Relaxed surfaces of InTlSe2 (R-3m)

Miller indices refer to the conventional cell with roughly a = 4.0 Å, c = 22.7 Å. A slab's termination, or an adsorbate's site, needn't be the most stable one. Unless it was free, the lattice is the bulk crystal's, which may come from another functional.

A (0001) slab (4 In, 8 Se and 4 Tl atoms), relaxed in r2SCAN:
16
Lattice="4.0454 0 0 0 7.0068 0 0 0 29.7882" pbc="T T F"
Tl 0 0.028 7.577
Se 0 2.347 9.534
Se 2.023 5.854 9.503
In 2.023 1.196 11
In 0 4.653 11.096
Se 2.023 3.515 12.585
Se 0 6.997 12.559
Tl 2.023 5.866 14.804
Tl 0 2.309 14.984
Se 2.023 1.178 17.229
Se 0 4.66 17.203
In 2.023 3.521 18.692
In 0 6.978 18.788
Se 0 2.321 20.285
Se 2.023 5.827 20.254
Tl 2.023 1.14 22.211

A (0001) slab (2 In, 4 Se and 2 Tl atoms), relaxed in r2SCAN with the first 3 atoms held:
8
Lattice="4.0454 0 0 -2.0227 3.5034 0 0 0 27.4633" pbc="T T F"
In 2.023 1.168 11.047
Se 0 0 12.569
Tl 0 2.336 14.894
Tl 0 0 7.386
Se 0 2.336 9.309
Se 2.023 1.168 16.812
In 0 0 18.592
Se 0 2.336 19.899

A (10-14) slab (5 In, 10 Se and 5 Tl atoms), relaxed in r2SCAN:
20
Lattice="4.0454 0 0 0 9.001 0 0 0 26.7953" pbc="T T F"
Se 0 5.239 7.158
Tl 2.023 2.464 7.281
Se 0 8.911 7.538
In 2.023 6.952 7.699
In 0 0.078 10.319
Tl 0 4.542 10.296
Se 2.023 7.133 10.351
Se 2.023 1.956 10.469
Se 0 8.964 13.128
In 2.023 1.818 13.398
Tl 2.023 6.319 13.398
Se 0 3.674 13.667
Se 2.023 1.68 16.327
Se 2.023 5.505 16.444
In 0 3.559 16.476
Tl 0 8.095 16.5
In 2.023 5.686 19.096
Se 0 3.726 19.257
Tl 2.023 1.172 19.514
Se 0 7.399 19.637

A (10-17) slab (14 In, 28 Se and 14 Tl atoms), relaxed in r2SCAN:
56
Lattice="8.0907 0 0 -2.0227 11.226 0 0 0 31.2081" pbc="T T F"
Tl -0.003 7.387 7.318
Se 6.093 5.231 8.144
Se 1.997 5.255 8.155
Se 2.024 1.626 8.674
Se 6.068 1.613 8.721
In 0.004 3.445 8.82
In 4.045 3.405 8.808
Tl 2.04 10.416 9.496
Tl 6.05 10.389 9.538
Se -0.008 7.986 10.371
Se 4.051 7.992 10.397
In 2.031 6.137 10.756
In 6.058 6.129 10.753
Se 4.045 4.267 11.322
Se -0.002 4.26 11.356
Tl 2.019 1.764 11.938
Tl 6.072 1.774 11.973
Se 2.014 10.565 12.78
Se 6.076 10.568 12.784
In 4.045 8.686 13.08
In 0 8.697 13.159
Se 2.012 6.816 13.439
Se 6.079 6.816 13.45
Tl 4.048 4.329 14.515
Tl -0.001 4.371 14.493
Se 2.022 1.871 15.339
Se 6.068 1.881 15.379
In 4.054 0.002 15.597
In 6.06 11.224 15.612
Se 4.045 9.345 15.83
Se 0 9.355 15.869
Tl 2.024 6.855 16.715
Tl 6.066 6.897 16.693
Se 0.01 4.41 17.769
Se 4.035 4.41 17.759
In 2.023 2.529 18.049
In 6.068 2.54 18.128
Se 0.009 0.661 18.428
Se 4.038 0.658 18.424
Tl 4.042 9.452 19.235
Tl 0.004 9.462 19.27
Se 2.025 6.966 19.852
Se 6.068 6.959 19.886
In -0.008 5.089 20.452
In 4.055 5.097 20.456
Se 2.031 3.24 20.837
Se 6.063 3.234 20.811
Tl -0.018 0.81 21.712
Tl 4.063 0.837 21.67
In 2.019 7.781 22.388
In 6.069 7.821 22.4
Se -0.001 9.6 22.534
Se 4.046 9.613 22.487
Se 0.025 5.971 23.053
Se 4.021 5.995 23.064
Tl 2.026 3.839 23.89

A (1 0 -1 10) slab (7 In, 14 Se and 7 Tl atoms), relaxed in r2SCAN:
28
Lattice="4.0454 0 0 0 13.9847 0 0 0 27.2221" pbc="T T F"
Se 0 9.145 7.294
Tl 0 0.247 8.06
In 2.023 7.509 8.172
Se 0 5.635 8.472
Se 2.023 12.251 9.085
Tl 2.023 3.466 9.628
In 0 10.366 9.706
Se 2.023 8.655 10.581
Se 0 1.128 11.041
Tl 0 6.329 11.616
In 2.023 13.311 11.687
Se 0 11.52 12.253
Se 2.023 4.055 12.926
In 0 2.283 13.611
Tl 2.023 9.275 13.611
Se 2.023 0.511 14.296
Se 0 7.03 14.969
In 2.023 5.239 15.535
Tl 0 12.221 15.606
Se 0 3.438 16.181
Se 2.023 9.896 16.641
In 0 8.185 17.516
Tl 2.023 1.099 17.594
Se 2.023 6.299 18.138
Se 0 12.916 18.75
In 2.023 11.041 19.05
Tl 0 4.319 19.162
Se 0 9.405 19.928
